Relaxed surfaces of GdMn2Ge2 (I4/mmm)

Miller indices refer to the conventional cell with roughly a = 4.1 Å, c = 11.1 Å. A slab's termination, or an adsorbate's site, needn't be the most stable one. Unless it was free, the lattice is the bulk crystal's, which may come from another functional.

A (001) slab (2 Gd, 4 Ge and 4 Mn atoms, net moment 0.5 μB), relaxed in r2SCAN with the first 5 atoms held:
10
Lattice="4.0619 0 0 0 4.085 0 0 0 25.155" pbc="T T F"
Mn 2.031 0 10.458
Mn 0 2.042 10.451
Ge 0 0 11.935
Gd 2.031 2.042 13.22
Ge 0 0 14.504
Gd 0 0 8.062
Ge 2.031 2.042 8.819
Mn 2.031 0 15.978
Mn 0 2.042 15.981
Ge 2.031 2.042 17.345

A (001) slab (4 Gd, 8 Ge and 8 Mn atoms, net moment 0.2 μB), relaxed in r2SCAN:
20
Lattice="4.0619 0 0 0 8.1699 0 0 0 26.4391" pbc="T T F"
Gd 0 0 8.07
Ge 2.031 1.992 8.87
Ge 2.031 6.178 8.87
Mn 2.031 4.085 10.314
Mn 0 2.026 10.423
Mn 0 6.144 10.423
Mn 2.031 0 10.527
Ge 0 4.085 11.892
Ge 0 0 12.015
Gd 2.031 2.042 13.22
Gd 2.031 6.127 13.22
Ge 0 4.085 14.424
Ge 0 0 14.547
Mn 2.031 4.085 15.912
Mn 0 2.059 16.016
Mn 0 6.111 16.016
Mn 2.031 0 16.125
Ge 2.031 2.093 17.569
Ge 2.031 6.077 17.569
Gd 0 4.085 18.369

A (103) slab (8 Gd, 16 Ge and 16 Mn atoms), relaxed in r2SCAN:
40
Lattice="4.0619 0 0 0 16.5071 0 0 0 24.9537" pbc="T T F"
Mn 2.031 7.748 7.84
Mn 0 16.001 7.84
Ge 2.031 5.231 7.86
Ge 0 13.485 7.86
Gd 0 3.097 8.531
Gd 2.031 11.351 8.531
Ge 2.031 0.742 8.62
Ge 0 8.996 8.62
Mn 0 6.354 8.97
Mn 2.031 14.607 8.97
Mn 2.031 4.904 10.407
Mn 0 13.158 10.407
Ge 2.031 2.344 10.689
Ge 0 10.598 10.689
Gd 2.031 8.243 11.138
Gd 0 16.496 11.138
Ge 0 5.897 11.514
Ge 2.031 14.15 11.514
Mn 0 3.372 11.781
Mn 2.031 11.625 11.781
Mn 2.031 1.849 13.173
Mn 0 10.103 13.173
Ge 0 7.578 13.44
Ge 2.031 15.831 13.44
Gd 2.031 5.232 13.816
Gd 0 13.485 13.816
Ge 0 2.877 14.265
Ge 2.031 11.13 14.265
Mn 0 0.317 14.547
Mn 2.031 8.571 14.547
Mn 0 7.121 15.984
Mn 2.031 15.374 15.984
Ge 0 4.479 16.333
Ge 2.031 12.732 16.333
Gd 2.031 2.124 16.423
Gd 0 10.377 16.423
Mn 2.031 5.727 17.114
Ge 2.031 8.243 17.094
Mn 0 13.98 17.114
Ge 0 16.497 17.094

A (104) slab (10 Gd, 20 Ge and 20 Mn atoms), relaxed in r2SCAN with the first 15 atoms held:
50
Lattice="4.0619 0 0 0 19.7305 0 0 0 26.9911" pbc="T T F"
Mn 2.031 4.647 12.348
Ge 2.031 11.993 12.269
Ge 2.031 7.17 12.432
Gd 0 9.582 12.351
Mn 2.031 14.516 12.353
Ge 0 0.436 13.414
Mn 0 2.959 13.498
Mn 0 12.821 13.493
Gd 2.031 17.755 13.496
Ge 0 15.344 13.577
Mn 2.031 1.264 14.638
Gd 0 6.199 14.64
Ge 2.031 8.61 14.559
Mn 2.031 11.133 14.643
Ge 2.031 3.787 14.722
Ge 2.031 18.662 7.588
Mn 2.031 1.43 7.897
Gd 0 16.619 8.061
Ge 0 7.057 8.715
Mn 0 19.627 8.846
Ge 0 2.521 8.855
Mn 0 9.549 9.032
Gd 2.031 4.859 9.096
Ge 2.031 15.249 9.83
Mn 2.031 8.008 9.975
Ge 2.031 10.668 9.984
Mn 2.031 17.882 10.075
Gd 0 12.958 10.27
Ge 0 3.806 11.119
Gd 2.031 1.401 11.245
Mn 0 6.375 11.195
Mn 0 16.169 11.172
Ge 0 18.731 11.273
Ge 0 16.794 15.717
Mn 0 9.394 15.789
Gd 2.031 14.41 15.828
Ge 0 11.966 15.866
Mn 0 19.357 15.857
Gd 0 2.744 16.761
Ge 2.031 5.086 16.992
Mn 2.031 7.735 16.999
Mn 2.031 17.739 16.985
Ge 2.031 0.542 17.09
Gd 2.031 10.862 17.885
Mn 0 6.189 17.962
Ge 0 13.173 18.126
Mn 0 15.813 18.061
Ge 0 8.676 18.258
Mn 2.031 14.171 19.167
Ge 2.031 16.625 19.188

A (105) slab (12 Gd, 24 Ge and 24 Mn atoms), relaxed in r2SCAN:
60
Lattice="4.0619 0 0 0 23.2266 0 0 0 27.05" pbc="T T F"
Ge 2.031 2.34 7.748
Ge 0 14.164 7.926
Gd 0 0.269 8.026
Mn 0 16.599 8.228
Mn 2.031 4.795 8.284
Mn 0 3.175 9.098
Mn 2.031 14.86 9.133
Ge 0 5.778 9.346
Ge 2.031 17.489 9.36
Ge 0 10.289 9.69
Ge 2.031 21.986 9.663
Gd 2.031 8.07 9.815
Gd 0 19.692 9.889
Mn 0 12.81 9.991
Mn 2.031 1.342 10.158
Mn 2.031 11.082 10.992
Mn 0 22.758 11.097
Ge 2.031 13.622 11.35
Ge 0 2.049 11.434
Gd 0 16.016 11.512
Gd 2.031 4.429 11.622
Ge 0 6.809 11.732
Ge 2.031 18.453 11.757
Mn 0 9.337 12.069
Mn 2.031 21.005 12.082
Mn 2.031 7.538 13.032
Mn 0 19.191 13.061
Ge 2.031 10.045 13.354
Gd 0 12.419 13.426
Ge 0 21.706 13.413
Gd 2.031 0.868 13.625
Ge 2.031 14.808 13.638
Ge 0 3.242 13.697
Mn 0 5.749 14.018
Mn 2.031 17.323 13.989
Mn 2.031 3.951 14.981
Mn 0 15.508 14.968
Ge 2.031 6.478 15.318
Ge 0 18.061 15.293
Gd 0 8.859 15.428
Gd 2.031 20.498 15.538
Ge 2.031 11.238 15.616
Ge 0 22.891 15.701
Mn 2.031 13.756 15.953
Mn 0 2.206 16.058
Mn 0 11.946 16.893
Mn 2.031 0.478 17.059
Gd 0 5.217 17.235
Gd 2.031 16.822 17.162
Ge 2.031 2.998 17.36
Ge 0 14.527 17.387
Ge 2.031 7.509 17.704
Ge 0 19.025 17.691
Mn 0 21.654 17.917
Mn 2.031 10.113 17.953
Mn 0 8.493 18.767
Mn 2.031 19.915 18.822
Gd 2.031 13.018 19.024
Ge 2.031 22.35 19.124
Ge 0 10.947 19.302

A (116) slab (14 Gd, 28 Ge and 28 Mn atoms), relaxed in r2SCAN:
70
Lattice="5.7607 0 0 0.098 20.5174 0 0 0 25.637" pbc="T T F"
Ge 0.052 7.97 7.627
Ge 0.101 18.228 7.627
Mn 1.426 10.021 8.182
Mn 4.446 10.026 8.176
Mn 1.475 20.28 8.182
Mn 4.495 20.284 8.176
Gd 0.03 5.016 8.365
Gd 0.079 15.275 8.365
Ge 0.023 1.942 8.467
Ge 0.072 12.201 8.467
Ge 2.92 5.439 9.154
Ge 2.969 15.697 9.154
Mn 1.513 7.533 9.66
Mn 4.339 7.543 9.667
Mn 1.562 17.791 9.66
Mn 4.388 17.802 9.667
Gd 2.885 2.437 9.77
Gd 2.934 12.696 9.77
Ge 2.928 9.595 10.171
Ge 2.977 19.854 10.171
Ge 0.015 3.087 10.762
Ge 0.064 13.346 10.762
Mn 1.484 5.136 11.262
Mn 4.331 5.128 11.254
Gd 5.797 10.23 11.26
Mn 1.533 15.395 11.262
Mn 4.38 15.387 11.254
Gd 5.846 20.489 11.26
Ge 5.792 7.14 11.735
Ge 5.841 17.399 11.735
Ge 2.876 0.699 12.338
Ge 2.925 10.958 12.338
Mn 1.433 2.704 12.812
Mn 4.344 2.702 12.825
Gd 2.913 7.833 12.818
Mn 1.482 12.963 12.812
Mn 4.393 12.961 12.825
Gd 2.962 18.091 12.818
Ge 2.901 4.707 13.299
Ge 2.95 14.966 13.299
Ge 5.795 8.525 13.902
Ge 5.844 18.784 13.902
Mn 1.446 0.278 14.383
Mn 4.293 0.271 14.375
Gd 0.029 5.435 14.377
Mn 1.495 10.537 14.383
Mn 4.342 10.529 14.375
Gd 0.078 15.694 14.377
Ge 5.762 2.319 14.875
Ge 5.811 12.578 14.875
Ge 2.898 6.07 15.466
Ge 2.947 16.329 15.466
Gd 2.892 2.969 15.867
Gd 2.941 13.228 15.867
Mn 1.487 8.122 15.97
Mn 4.313 8.132 15.977
Mn 1.536 18.381 15.97
Mn 4.362 18.391 15.977
Ge 2.906 10.227 16.483
Ge 2.955 20.485 16.483
Ge 5.754 3.465 17.17
Ge 5.803 13.723 17.17
Gd 5.747 0.391 17.272
Gd 5.796 10.649 17.272
Mn 1.38 5.64 17.461
Mn 4.4 5.644 17.455
Mn 1.429 15.898 17.461
Mn 4.449 15.903 17.455
Ge 5.774 7.695 18.01
Ge 5.823 17.954 18.01
